Relaxed point defects in GaInTeSe (P63mc)

Each is one defect in a periodic cell, named by the atoms that it adds and removes. Nearby atoms may have rearranged, and its site needn't be the most stable one. Unless it was free, the lattice is the bulk crystal's, which may come from another functional.

One interstitial Ga atom (Ga15In14Se14Te14, charge +2, atomic moments summing to 0.7 μB), relaxed in r2SCAN+rVV10:
57
Lattice="8.0987 7.0137 0 -2.0247 10.5205 0 0 0 16.7769" pbc="T T T"
Te 2.008 5.856 1.682
Te 4.019 9.365 1.668
Te 2.021 12.884 1.684
Te 6.065 12.86 1.682
Te -0.009 2.322 1.86
Te 6.081 5.885 1.862
Te -0.036 9.376 1.868
Ga 2.064 3.556 3.007
Ga -0.026 6.951 3.01
Ga 3.955 7.078 3.006
Ga 5.977 10.55 2.998
Ga 2.052 10.587 3.002
Ga 4.047 13.981 2.997
Ga 8.075 7.031 3.221
In 2.009 3.517 5.622
In -0.019 7.005 5.623
In 4.016 7.028 5.621
In 2.003 10.536 5.616
In 6.044 10.521 5.611
In 4.035 14.032 5.611
In 8.077 7.023 5.796
Se -0.018 2.399 6.9
Se 2.01 5.848 6.869
Se 6.011 5.827 6.894
Se 0.025 9.33 6.894
Se 4.024 9.366 6.856
Se 2.016 12.873 6.852
Se 6.055 12.855 6.852
Te 4.06 4.675 9.948
Te 2.035 8.171 9.941
Te 6.032 8.214 9.862
Te 0.068 11.715 9.855
Te 4.061 11.69 9.949
Te 6.094 15.127 9.855
Te 0.02 4.674 9.959
Ga -2.004 10.513 10.904
Ga 2.049 3.484 11.187
Ga 0.023 7.018 11.198
Ga 4.08 7.015 11.186
Ga 2.042 10.511 11.178
Ga 6.1 10.511 11.186
Ga 4.083 14.033 11.178
In -2.008 10.513 13.46
In 2.012 3.539 13.802
In 0.07 7.015 13.815
In 4.038 6.967 13.802
In 2.089 10.477 13.796
In 6.101 10.573 13.799
In 4.019 14.005 13.794
Se 6.162 8.136 14.937
Se -0.064 11.627 14.939
Se 6.079 15.281 14.946
Se 0.008 4.691 15.101
Se 4.044 4.651 15.09
Se 2.065 8.179 15.112
Se 4.065 11.69 15.09
Ga 8.096 7.019 16.679

One interstitial In atom (Ga14In15Se14Te14, charge +3), relaxed in r2SCAN+rVV10:
57
Lattice="8.0987 7.0137 0 -2.0247 10.5205 0 0 0 16.7769" pbc="T T T"
Te 2.01 5.861 1.662
Te 4.003 9.363 1.653
Te 2.032 12.898 1.676
Te 6.068 12.851 1.662
Te 0.008 2.284 1.936
Te 6.114 5.913 1.953
Te -0.076 9.387 1.957
Ga 2.098 3.583 3.013
Ga -0.029 6.908 3.016
Ga 3.924 7.098 3.019
Ga 5.954 10.545 2.986
Ga 2.062 10.61 3.004
Ga 4.066 13.963 3.005
Ga 8.077 7.04 3.369
In 2.009 3.524 5.629
In -0.013 7.005 5.632
In 4.012 7.035 5.638
In 2.001 10.534 5.619
In 6.043 10.516 5.601
In 4.045 14.042 5.618
In 8.079 7.028 5.928
Se 6.059 12.847 6.838
Se 2.022 12.878 6.836
Se -0.02 2.439 6.929
Se 2.011 5.848 6.879
Se 5.985 5.816 6.93
Se 0.053 9.316 6.926
Se 4.026 9.376 6.854
Te 6.012 8.225 9.829
Te 0.083 11.728 9.822
Te 6.092 15.104 9.833
Te 2.038 8.159 9.937
Te 4.06 11.688 9.938
Te 0.02 4.682 9.969
Te 4.051 4.671 9.958
Ga -2.007 10.514 10.8
Ga 2.042 3.475 11.183
Ga 0.02 7.029 11.199
Ga 4.085 7.015 11.177
Ga 2.039 10.505 11.153
Ga 6.096 10.508 11.17
Ga 4.079 14.029 11.164
In -2.005 10.513 13.339
In 1.992 3.544 13.794
In 4.034 6.941 13.791
In 0.097 7.026 13.814
In 2.116 10.453 13.771
In 6.102 10.608 13.783
In 3.988 13.982 13.778
Se 6.199 8.124 14.878
Se -0.089 11.596 14.886
Se 6.063 15.316 14.893
Se 4.032 4.637 15.087
Se 0.003 4.702 15.105
Se 2.085 8.177 15.12
Se 4.06 11.684 15.097
In 8.093 7.009 16.677

One interstitial In atom (Ga14In15Se14Te14, charge +1), relaxed in r2SCAN+rVV10:
57
Lattice="8.0987 7.0137 0 -2.0247 10.5205 0 0 0 16.7769" pbc="T T T"
Te 2.005 5.861 1.738
Te 4.039 9.374 1.723
Te 2.004 12.87 1.718
Te 6.052 12.885 1.729
Te -0.011 2.403 1.942
Te 6.019 5.849 1.939
Te 0.028 9.337 1.95
Ga 2.087 3.57 3.079
Ga -0.029 6.929 3.086
Ga 3.936 7.09 3.072
Ga 2.082 10.591 3.073
Ga 5.97 10.587 3.071
Ga 4.015 13.952 3.068
Ga 8.076 7.034 3.216
In 2.03 3.523 5.673
In -0.031 6.978 5.678
In 3.993 7.042 5.663
In 2.023 10.545 5.667
In 6.023 10.545 5.666
In 4.017 13.999 5.663
In 8.072 7.019 5.782
Se -0.021 2.389 6.902
Se 2.009 5.85 6.925
Se 6.009 5.83 6.893
Se 0.018 9.333 6.898
Se 4.028 9.362 6.919
Se 2.005 12.86 6.931
Se 6.042 12.866 6.93
Te 0.027 4.666 9.872
Te 4.069 4.684 9.863
Te 2.038 8.167 9.878
Te 6.034 8.214 9.86
Te 0.073 11.71 9.871
Te 4.062 11.687 9.893
Te 6.086 15.136 9.86
Ga -2.006 10.518 10.909
Ga 2.063 3.528 11.133
Ga 0.043 6.994 11.137
Ga 4.061 6.992 11.138
Ga 2.076 10.485 11.141
Ga 6.111 10.543 11.137
Ga 4.048 14.022 11.137
In -2.008 10.516 13.45
In 2.046 3.587 13.732
In 0.097 6.963 13.738
In 3.992 6.96 13.736
In 2.131 10.456 13.737
In 6.098 10.612 13.733
In 3.986 13.984 13.734
Se 6.087 8.18 14.821
Se 0.013 11.672 14.816
Se 6.09 15.194 14.822
Se 0.022 4.666 15.071
Se 4.06 4.668 15.074
Se 2.043 8.17 15.079
Se 4.069 11.688 15.064
In 0.003 0.006 16.685

One interstitial In atom (Ga14In15Se14Te14, charge +2, atomic moments summing to 0.6 μB), relaxed in r2SCAN+rVV10:
57
Lattice="8.0987 7.0137 0 -2.0247 10.5205 0 0 0 16.7769" pbc="T T T"
Te 2.004 5.862 1.687
Te 4.015 9.365 1.665
Te 2.014 12.889 1.672
Te 6.062 12.868 1.671
Te -0.003 2.348 1.913
Te 6.057 5.877 1.912
Te -0.026 9.359 1.936
Ga 2.088 3.578 3.031
Ga -0.036 6.917 3.042
Ga 3.931 7.091 3.031
Ga 2.066 10.608 3.014
Ga 5.96 10.564 3.002
Ga 4.041 13.96 3.01
Ga 8.065 7.036 3.273
In 2.02 3.523 5.637
In -0.026 6.995 5.646
In 4.006 7.035 5.637
In 2.013 10.538 5.621
In 6.038 10.528 5.61
In 4.031 14.023 5.617
In 8.072 7.024 5.837
Se -0.019 2.41 6.902
Se 6.001 5.821 6.9
Se 2.009 5.85 6.887
Se 0.034 9.331 6.898
Se 4.031 9.371 6.867
Se 2.017 12.867 6.866
Se 6.047 12.852 6.867
Te 0.016 4.675 9.926
Te 4.057 4.67 9.928
Te 2.041 8.173 9.917
Te 6.026 8.216 9.857
Te 0.079 11.718 9.859
Te 4.063 11.685 9.924
Te 6.092 15.119 9.861
Ga -2.002 10.515 10.876
Ga 2.044 3.5 11.174
Ga 0.039 7.009 11.177
Ga 4.072 7.002 11.171
Ga 2.061 10.5 11.167
Ga 6.103 10.522 11.166
Ga 4.066 14.021 11.166
In -2.003 10.513 13.422
In 2.022 3.565 13.786
In 0.094 6.999 13.79
In 4.02 6.952 13.783
In 2.121 10.454 13.777
In 6.108 10.606 13.775
In 3.986 13.989 13.776
Se 6.143 8.153 14.885
Se -0.033 11.637 14.891
Se 6.077 15.25 14.893
Se 0.015 4.687 15.11
Se 4.049 4.658 15.111
Se 2.062 8.172 15.121
Se 4.068 11.687 15.095
In -2.019 10.522 16.679

Se in place of one Ga atom (Ga13In14Se15Te14, charge +1), relaxed in r2SCAN+rVV10:
56
Lattice="8.0987 7.0137 0 -2.0247 10.5205 0 0 0 16.7769" pbc="T T T"
Te 0.021 2.625 1.577
Te 1.949 5.773 1.582
Te 5.806 5.8 1.577
Te 0.243 9.238 1.622
Te 4.093 9.369 1.597
Te 2.011 12.823 1.561
Te 6.014 12.918 1.581
Se 8.034 7.021 2.638
Ga 2.103 3.496 2.947
Ga -0.031 6.926 2.907
Ga 3.897 7.063 2.896
Ga 2.114 10.562 2.926
Ga 6.029 10.608 2.916
Ga 3.971 13.991 2.884
In 8.058 7.031 5.429
In -0.027 6.953 5.509
In 3.951 7.044 5.504
In 2.053 10.57 5.527
In 6.015 10.558 5.523
In 4.012 13.995 5.497
In 2.056 3.533 5.552
Se 6.051 5.871 6.641
Se -0.041 9.368 6.628
Se -0.019 2.32 6.675
Se 1.997 5.852 6.828
Se 4.031 9.351 6.8
Se 2.024 12.871 6.837
Se 6.039 12.875 6.802
Te 0.021 4.66 10.044
Te 4.074 4.67 10.045
Te 6.088 8.169 10.031
Te 0.008 11.676 10.031
Te 6.096 15.186 10.036
Te 2.038 8.174 10.05
Te 4.066 11.687 10.05
Ga 2.057 3.486 11.306
Ga 0.027 6.998 11.313
Ga 4.081 7.001 11.312
Ga -2.004 10.507 11.303
Ga 2.045 10.517 11.307
Ga 6.1 10.504 11.301
Ga 4.085 14.024 11.317
In 2.054 3.492 13.922
In 0.018 7.022 13.926
In 4.08 7.015 13.925
In -2 10.521 13.916
In 2.043 10.525 13.92
In 6.088 10.51 13.91
In 4.091 14.026 13.931
Se 0.014 4.668 15.161
Se 4.075 4.673 15.186
Se 2.046 8.182 15.18
Se 6.099 8.181 15.187
Se 0.014 11.681 15.195
Se 4.068 11.682 15.182
Se 6.097 15.207 15.203

Te in place of one Ga atom (Ga13In14Se14Te15, charge +3), relaxed in r2SCAN+rVV10:
56
Lattice="8.0987 7.0137 0 -2.0247 10.5205 0 0 0 16.7769" pbc="T T T"
Te 5.864 5.778 1.25
Te -0.056 2.545 1.277
Te 1.942 5.918 1.492
Te 0.01 9.339 1.497
Te 3.984 9.393 1.476
Te 1.936 12.842 1.468
Te 6 12.923 1.471
Ga 1.97 3.565 2.738
Ga 3.972 7.065 2.743
Ga 5.977 10.593 2.742
Ga 3.932 14.027 2.738
Ga -0.101 6.988 2.833
Te 7.961 7.081 2.836
Ga 2.004 10.575 2.833
In 2.012 3.536 5.356
In -0.046 6.993 5.438
In 4.006 7.05 5.362
In 6.022 10.545 5.362
In 2.019 10.56 5.442
In 4.008 14.025 5.358
In 8.092 7.029 5.969
Se 2.02 5.855 6.629
Se 4.046 9.359 6.646
Se 1.986 12.904 6.65
Se 6.01 12.864 6.648
Se -0.024 2.475 6.708
Se 5.959 5.805 6.703
Se 0.076 9.304 6.771
Te 0.063 4.631 10.137
Te 4.104 4.66 10.105
Te 2.051 8.131 10.14
Te 6.104 8.153 10.137
Te 4.088 11.667 10.101
Te 0.056 11.684 10.177
Te 6.122 15.153 10.162
Ga 2.118 3.514 11.404
Ga 0.054 6.946 11.405
Ga 4.091 6.972 11.392
Ga -1.976 10.492 11.383
Ga 2.098 10.473 11.377
Ga 6.12 10.505 11.368
Ga 4.078 13.991 11.389
In 0.056 6.963 14.046
In 4.086 7.012 14.011
In -1.981 10.511 13.979
In 2.097 10.5 13.979
In 6.102 10.507 13.976
In 4.123 14 14.007
In 2.121 3.503 14.071
Se 6.109 8.179 15.227
Se 0.063 11.658 15.23
Se 6.135 15.185 15.247
Se 0.038 4.572 15.349
Se 2.044 8.176 15.286
Se 4.096 11.666 15.264
Se 4.18 4.712 15.372

Te in place of one Ga atom (Ga13In14Se14Te15, charge +1), relaxed in r2SCAN+rVV10:
56
Lattice="8.0987 7.0137 0 -2.0247 10.5205 0 0 0 16.7769" pbc="T T T"
Te 0.009 2.753 1.523
Te 5.686 5.747 1.512
Te 0.381 9.15 1.525
Te 1.97 5.781 1.627
Te 4.137 9.378 1.614
Te 1.986 12.778 1.591
Te 6.004 12.946 1.619
Te 8.066 6.993 2.595
Ga -0.024 6.936 2.926
Ga 3.916 7.087 2.926
Ga 2.129 10.515 2.939
Ga 6.041 10.631 2.944
Ga 3.928 13.993 2.891
Ga 2.099 3.489 2.956
In -0.031 6.985 5.525
In 3.977 7.041 5.529
In 2.034 10.545 5.539
In 6.038 10.559 5.546
In 3.996 14.016 5.502
In 2.035 3.515 5.559
In 8.056 7.033 5.579
Se 6.027 5.849 6.731
Se -0.02 9.356 6.726
Se -0.02 2.352 6.768
Se 1.995 5.85 6.811
Se 4.038 9.361 6.803
Se 2.017 12.857 6.825
Se 6.028 12.891 6.793
Te 0.014 4.665 10.038
Te 4.069 4.665 10.034
Te 2.039 8.176 10.038
Te 6.088 8.17 10.024
Te 0.008 11.675 10.02
Te 4.07 11.687 10.028
Te 6.088 15.189 10.028
Ga 2.051 3.485 11.291
Ga 0.023 7.006 11.296
Ga 4.08 6.997 11.294
Ga -2.003 10.51 11.293
Ga 2.051 10.521 11.289
Ga 6.094 10.505 11.292
Ga 4.081 14.018 11.303
In 2.042 3.486 13.9
In 0.016 7.035 13.903
In 4.092 7.006 13.899
In -2.002 10.52 13.901
In 2.046 10.531 13.898
In 6.083 10.513 13.899
In 4.088 14.024 13.914
Se 0.012 4.681 15.135
Se 2.061 8.18 15.142
Se 4.063 4.664 15.159
Se 6.101 8.181 15.174
Se 0.012 11.679 15.18
Se 4.065 11.685 15.172
Se 6.093 15.208 15.19

Te in place of one Ga atom (Ga13In14Se14Te15, charge +2, atomic moments summing to 0.6 μB), loosely relaxed in r2SCAN+rVV10:
56
Lattice="8.0987 7.0137 0 -2.0247 10.5205 0 0 0 16.7769" pbc="T T T"
Te -0.033 2.585 1.449
Te 5.764 5.765 1.391
Te 0.21 9.245 1.484
Te 4.056 9.387 1.538
Te 1.96 12.83 1.527
Te 6.001 12.927 1.539
Te 1.94 5.851 1.557
Te 7.994 7.033 2.795
Ga 3.918 7.079 2.836
Ga 5.994 10.615 2.85
Ga 3.931 14.014 2.821
Ga 2.033 3.537 2.858
Ga -0.077 6.977 2.878
Ga 2.063 10.549 2.874
In 3.974 7.059 5.45
In 3.987 14.038 5.438
In 2.007 3.545 5.469
In -0.061 7.005 5.482
In 2.019 10.56 5.481
In 6.008 10.568 5.465
In 8.046 7.065 5.827
Se 5.967 5.839 6.745
Se 1.986 5.874 6.727
Se 0.015 9.349 6.749
Se 4.026 9.37 6.737
Se 1.986 12.886 6.735
Se 6.003 12.896 6.731
Se -0.04 2.455 6.773
Te 0.053 4.648 10.08
Te 4.094 4.65 10.062
Te 2.061 8.152 10.077
Te 6.116 8.156 10.065
Te 0.042 11.667 10.069
Te 4.097 11.664 10.065
Te 6.125 15.166 10.073
Ga 2.096 3.48 11.337
Ga 4.101 6.979 11.328
Ga -1.971 10.493 11.327
Ga 2.081 10.491 11.327
Ga 6.132 10.49 11.326
Ga 4.103 13.999 11.328
Ga 0.053 6.979 11.351
In 4.097 7.002 13.943
In -1.972 10.502 13.933
In 2.079 10.51 13.936
In 6.111 10.5 13.934
In 4.119 14 13.943
In 2.084 3.48 13.966
In 0.046 6.993 13.97
Se 0.04 4.625 15.231
Se 4.122 4.67 15.238
Se 2.064 8.172 15.215
Se 6.119 8.163 15.191
Se 0.045 11.662 15.208
Se 4.093 11.668 15.209
Se 6.119 15.187 15.217

Ga in place of one Se atom (Ga15In14Se13Te14, charge +1), relaxed in r2SCAN+rVV10:
56
Lattice="8.0987 7.0137 0 -2.0247 10.5205 0 0 0 16.7769" pbc="T T T"
Te -0.075 2.363 1.673
Te 1.962 5.827 1.739
Te 6.053 5.905 1.737
Te -0.029 9.395 1.709
Te 1.979 12.891 1.692
Te 4.008 9.367 1.788
Te 6.01 12.868 1.77
Ga 1.936 3.472 2.997
Ga 3.97 6.998 3
Ga -0.052 7.063 2.978
Ga 8.073 7.078 3.023
Ga 6.057 10.519 3.022
Ga 1.966 10.58 2.996
Ga 3.964 14.089 2.977
In 1.825 3.11 5.631
In 3.922 6.924 5.606
In -0.068 7.019 5.578
In 1.967 10.585 5.6
In 3.975 14.25 5.573
In 0.224 0.36 5.665
In 5.862 10.604 5.676
Se 1.85 5.605 6.774
Se 6.149 6.103 6.805
Se 3.875 9.278 6.84
Se 5.935 12.998 6.822
Se 0.004 9.351 6.867
Se 2.042 12.935 6.856
Ga 7.523 9.69 7.607
Te 0.063 4.559 9.899
Te 4.131 4.639 9.859
Te 2.092 8.134 9.856
Te 6.213 8.19 9.896
Te 0.091 11.646 9.872
Te 4.133 11.649 9.885
Te 6.128 15.174 9.881
Ga 0.071 7.016 11.126
Ga 4.099 6.95 11.125
Ga 2.135 10.466 11.148
Ga 2.149 3.437 11.164
Ga -1.888 10.477 11.179
Ga 6.119 10.497 11.225
Ga 4.127 13.988 11.162
In 2.103 3.465 13.781
In 0.068 6.938 13.75
In 4.158 6.983 13.752
In -1.942 10.484 13.788
In 2.097 10.485 13.764
In 6.135 10.48 13.833
In 4.124 13.973 13.774
Se 0.076 4.635 15.044
Se 4.125 4.651 15.014
Se 2.095 8.124 14.976
Se 0.077 11.651 15.039
Se 6.156 15.143 15.013
Se 6.149 8.127 15.052
Se 4.099 11.648 15.062

Ga in place of one Se atom (Ga15In14Se13Te14, charge +3), relaxed in r2SCAN+rVV10:
56
Lattice="8.0987 7.0137 0 -2.0247 10.5205 0 0 0 16.7769" pbc="T T T"
Te -0.013 2.346 1.515
Te 6.058 5.82 1.695
Te 2.015 5.876 1.657
Te 0.045 9.348 1.668
Te 4.063 9.342 1.739
Te 2.065 12.845 1.709
Te 6.071 12.862 1.739
Ga 0.005 0.055 2.77
Ga 1.972 3.49 2.767
Ga 6.136 10.487 2.893
Ga -0.002 7.032 2.967
Ga 4.027 6.992 2.971
Ga 2.025 10.519 2.994
Ga 4.046 14.035 3.013
In 2.129 3.576 5.398
In 6.093 17.379 5.398
In -0.007 7.006 5.58
In 4.046 6.988 5.583
In 2.03 10.528 5.603
In 6.111 10.477 5.559
In 4.075 14.015 5.634
Se 1.99 5.777 6.837
Se 6.136 5.908 6.84
Se 4.096 9.322 6.843
Se -0.04 9.392 6.842
Se 1.958 12.895 6.834
Se 6.116 12.795 6.866
Ga -0.217 2.431 8.045
Te 4.031 4.669 9.915
Te 2.005 8.195 9.861
Te -0.095 11.733 9.929
Te 4.039 11.731 9.915
Te 6.032 15.213 9.917
Te -0.03 4.638 10.015
Te 6.093 8.222 10.017
Ga 2.062 10.513 11.148
Ga 3.955 6.969 11.194
Ga -0.016 7.126 11.194
Ga 4.038 14.049 11.234
Ga 2.057 3.514 11.265
Ga -2.016 10.478 11.278
Ga 5.996 10.563 11.299
In -0.007 7.003 13.825
In 4.063 7.029 13.825
In 1.992 10.552 13.791
In 4.046 14.034 13.848
In 2.029 3.512 13.873
In -2.019 10.513 13.886
In 6.045 10.538 13.905
Se 2.015 8.21 15.026
Se -0.008 4.693 15.1
Se 4.047 4.704 15.091
Se 6.06 8.177 15.101
Se 0.004 11.693 15.108
Se 3.989 11.694 15.102
Se 6.077 15.177 15.106

Ga in place of one Se atom (Ga15In14Se13Te14, charge +2, atomic moments summing to 0.6 μB), relaxed in r2SCAN+rVV10:
56
Lattice="8.0987 7.0137 0 -2.0247 10.5205 0 0 0 16.7769" pbc="T T T"
Te -0.019 2.347 1.449
Te 2.004 5.875 1.646
Te 6.05 5.825 1.669
Te 4.06 9.329 1.695
Te 0.04 9.352 1.658
Te 2.067 12.847 1.697
Te 6.073 12.865 1.696
Ga -0.003 0.071 2.749
Ga 1.956 3.479 2.751
Ga 6.126 10.485 2.868
Ga -0.016 7.035 2.954
Ga 4.019 6.989 2.956
Ga 2.041 10.51 2.97
Ga 4.059 14.04 2.983
In 0.018 0.058 5.391
In 1.915 3.473 5.397
In 6.305 10.364 5.53
In 4.034 6.948 5.573
In -0.035 7.034 5.572
In 2.071 10.532 5.587
In 4.086 14.021 5.603
Se 1.958 5.751 6.791
Se 6.174 5.925 6.793
Se 4.148 9.308 6.779
Se -0.052 9.439 6.791
Se 6.11 12.753 6.806
Se 1.923 12.922 6.76
Ga -0.139 2.388 8.123
Te 4.035 4.675 9.931
Te 2.001 8.188 9.896
Te 4.036 11.726 9.933
Te 6.039 15.219 9.94
Te -0.02 4.689 10.038
Te -0.039 11.711 9.978
Te 6.049 8.199 10.051
Ga 3.943 6.967 11.245
Ga -0.016 7.128 11.244
Ga 2.081 10.498 11.204
Ga 4.039 14.049 11.244
Ga 2.057 3.524 11.272
Ga 6.016 10.565 11.289
Ga 6.077 17.507 11.283
In 2.013 10.537 13.839
In 2.027 3.52 13.882
In -0.007 7.026 13.871
In 4.033 7.017 13.87
In 6.042 10.544 13.9
In 4.037 14.035 13.863
In 6.069 17.527 13.891
Se -0.013 4.693 15.112
Se 4.043 4.69 15.131
Se 2.012 8.21 15.107
Se 6.05 8.184 15.105
Se 0 11.693 15.109
Se 4.006 11.703 15.135
Se 6.059 15.187 15.132

Ga in place of one Se atom (Ga15In14Se13Te14, charge -2, atomic moments summing to 0.5 μB), loosely relaxed in r2SCAN+rVV10:
56
Lattice="8.0987 7.0137 0 -2.0247 10.5205 0 0 0 16.7769" pbc="T T T"
Te 2 5.827 1.723
Te 6.061 5.907 1.702
Te -0.072 9.393 1.728
Te 4.038 9.405 1.707
Te 6.048 12.85 1.696
Te 1.952 12.885 1.678
Te -0.03 2.372 1.867
Ga -0.039 7.029 2.945
Ga 4.001 7.059 2.948
Ga 1.977 10.55 2.948
Ga 3.992 14.054 2.888
Ga 2.013 3.53 3.182
Ga 8.041 7.028 3.178
Ga 6.006 10.567 3.17
In -0.022 6.993 5.547
In 3.988 14.035 5.481
In 4.023 7.089 5.555
In 1.946 10.538 5.555
In 6.165 10.495 5.845
In 1.889 3.431 5.867
In 8.019 7.162 5.858
Se 5.926 5.769 6.809
Se 2.042 5.94 6.813
Se 0.007 9.281 6.809
Se 3.928 9.395 6.831
Se 2.111 12.825 6.841
Se 6.007 13.009 6.808
Ga -0.043 2.352 7.226
Te 0.022 4.654 9.84
Te 6.105 8.17 9.837
Te 4.067 4.674 9.931
Te 2.039 8.166 9.947
Te 0.023 11.679 9.863
Te 4.076 11.677 9.934
Te 6.092 15.185 9.935
Ga 6.128 10.491 11.145
Ga 2.04 3.488 11.151
Ga 0.031 6.969 11.197
Ga 4.095 7.024 11.196
Ga -1.993 10.527 11.151
Ga 2.046 10.511 11.195
Ga 4.076 14.018 11.19
In 2.031 3.483 13.773
In 0.031 6.998 13.815
In 4.069 6.999 13.814
In -2 10.521 13.771
In 2.054 10.497 13.813
In 6.121 10.497 13.769
In 4.079 14.007 13.798
Se 4.056 4.636 15.049
Se 0.022 4.646 15.075
Se 2.045 8.166 15.104
Se 6.107 8.175 15.064
Se 0.012 11.676 15.062
Se 4.097 11.664 15.055
Se 6.087 15.203 15.055

Ga in place of one Te atom (Ga15In14Se14Te13, charge +1), relaxed in r2SCAN+rVV10:
56
Lattice="8.0987 7.0137 0 -2.0247 10.5205 0 0 0 16.7769" pbc="T T T"
Te 3.984 9.316 1.547
Te 2.013 5.706 1.591
Te 6.134 5.978 1.563
Te 0.033 9.327 1.595
Te 6.094 12.843 1.561
Te 2.132 12.88 1.566
Ga -0.105 2.42 2.372
Ga 2.171 3.368 2.881
Ga 0.021 6.913 2.884
Ga 4.026 6.99 2.869
Ga -1.916 10.363 2.938
Ga 2.049 10.525 2.878
Ga 5.9 10.517 2.891
Ga 4.151 14.089 2.866
In 1.997 3.533 5.524
In -0.043 7.023 5.5
In 3.998 7.069 5.486
In 2.015 10.558 5.492
In 5.897 10.622 5.51
In 4.043 14.097 5.486
In 8.062 7.112 5.579
Se -0.089 2.444 6.734
Se 2 5.87 6.749
Se 6.035 5.91 6.741
Se -0.022 9.389 6.72
Se 2.029 12.901 6.737
Se 3.971 9.36 6.816
Se 6.032 12.934 6.799
Te 0.015 4.664 10.023
Te 4.055 4.667 10.031
Te 2.03 8.165 10.038
Te 6.087 8.17 10.019
Te 0.004 11.676 10.018
Te 4.055 11.676 10.029
Te 6.09 15.188 10.034
Ga 2.044 3.486 11.297
Ga 0.02 6.99 11.306
Ga 4.079 7.003 11.296
Ga -2.006 10.51 11.298
Ga 2.035 10.509 11.294
Ga 6.097 10.506 11.284
Ga 4.071 14.015 11.291
In 2.044 3.49 13.913
In 0.014 6.98 13.92
In 4.082 7.005 13.911
In -2.001 10.513 13.911
In 2.025 10.513 13.913
In 6.088 10.509 13.896
In 4.07 14.011 13.903
Se 0.008 4.633 15.189
Se 4.071 4.664 15.168
Se 2.037 8.164 15.163
Se 6.103 8.185 15.182
Se 0.003 11.684 15.202
Se 4.058 11.671 15.164
Se 6.087 15.18 15.169

Ga in place of one Te atom (Ga15In14Se14Te13, charge -3), loosely relaxed in r2SCAN+rVV10:
56
Lattice="8.0987 7.0137 0 -2.0247 10.5205 0 0 0 16.7769" pbc="T T T"
Ga -0.011 2.365 1.01
Te 2.024 5.842 1.735
Te 6.049 5.848 1.748
Te -0.027 9.37 1.747
Te 4.067 9.405 1.726
Te 2.026 12.863 1.732
Te 6.051 12.884 1.751
Ga -0.045 0.492 2.687
Ga 1.624 3.27 2.686
Ga 6.465 10.309 2.695
Ga -0.011 7.032 2.929
Ga 4.014 7.058 2.93
Ga 2.01 10.527 2.939
Ga 4.018 14.044 2.977
In 1.969 3.478 5.363
In 8.066 7.077 5.353
In 6.092 10.497 5.367
In -0.018 7.03 5.542
In 4.021 7.026 5.549
In 2.014 10.531 5.557
In 4.019 14.039 5.584
Se -0.014 2.351 6.816
Se 2.007 5.821 6.788
Se 6.079 5.883 6.804
Se -0.049 9.382 6.784
Se 4.058 9.377 6.812
Se 6.066 12.84 6.792
Se 1.98 12.876 6.824
Te 0.023 4.654 10
Te 4.058 4.656 10.014
Te 2.036 8.159 9.966
Te 6.092 8.172 10.005
Te 0.016 11.673 10.017
Te 4.082 11.675 10.02
Te 6.082 15.193 10.008
Ga 2.044 3.487 11.305
Ga 0.031 6.998 11.283
Ga 4.066 7.004 11.283
Ga -2.004 10.513 11.3
Ga 2.058 10.483 11.282
Ga 6.119 10.501 11.304
Ga 4.075 14.015 11.287
In 0.011 0.01 13.927
In 2.022 3.499 13.932
In 0.01 6.974 13.91
In 4.071 7.038 13.907
In 2.027 10.511 13.909
In 6.117 10.507 13.934
In 4.067 14.023 13.902
Se 4.058 4.673 15.148
Se 0.014 4.662 15.239
Se 2.021 8.168 15.161
Se 6.089 8.179 15.22
Se 0.011 11.685 15.201
Se 4.074 11.682 15.153
Se 6.079 15.197 15.159

Ga in place of one Te atom (Ga15In14Se14Te13, charge -2, atomic moments summing to 0.6 μB), loosely relaxed in r2SCAN+rVV10:
56
Lattice="8.0987 7.0137 0 -2.0247 10.5205 0 0 0 16.7769" pbc="T T T"
Ga -0.036 2.5 0.949
Te 1.948 5.73 1.727
Te 6.141 5.98 1.748
Te 3.981 9.337 1.677
Te 6.036 12.816 1.744
Te 2.055 12.905 1.701
Te -0.076 9.443 1.751
Ga 6.34 10.189 2.732
Ga 1.706 3.127 2.784
Ga 0.023 0.627 2.87
Ga -0.043 7.034 2.901
Ga 3.976 6.984 2.895
Ga 2.009 10.55 2.927
Ga 4.064 14.114 2.946
In 1.938 3.457 5.438
In 6.048 10.483 5.394
In -0.043 7.03 5.515
In 3.99 7.022 5.517
In 8.06 7.117 5.482
In 2.003 10.542 5.544
In 4.011 14.064 5.551
Se 1.982 5.817 6.76
Se 6.049 5.894 6.792
Se -0.045 9.374 6.781
Se 4.021 9.355 6.8
Se 6.04 12.843 6.756
Se 1.986 12.887 6.807
Se -0.053 2.395 6.885
Te 0.03 4.661 10.001
Te 4.073 4.66 10.017
Te 2.052 8.155 9.986
Te 6.103 8.162 10.007
Te 0.034 11.671 10.017
Te 4.089 11.674 10.013
Te 6.095 15.186 10.001
Ga 2.055 3.489 11.294
Ga 0.037 6.998 11.28
Ga 4.086 7 11.29
Ga -1.987 10.504 11.29
Ga 2.074 10.486 11.28
Ga 6.125 10.498 11.289
Ga 4.089 14.012 11.285
In 2.052 3.497 13.918
In 0.027 6.996 13.9
In 4.078 7.013 13.913
In -1.993 10.516 13.914
In 2.06 10.499 13.902
In 6.121 10.509 13.913
In 4.086 14.014 13.904
Se 0.029 4.671 15.195
Se 4.081 4.663 15.164
Se 2.04 8.164 15.17
Se 6.103 8.177 15.19
Se 0.037 11.675 15.175
Se 4.087 11.674 15.161
Se 6.097 15.19 15.165
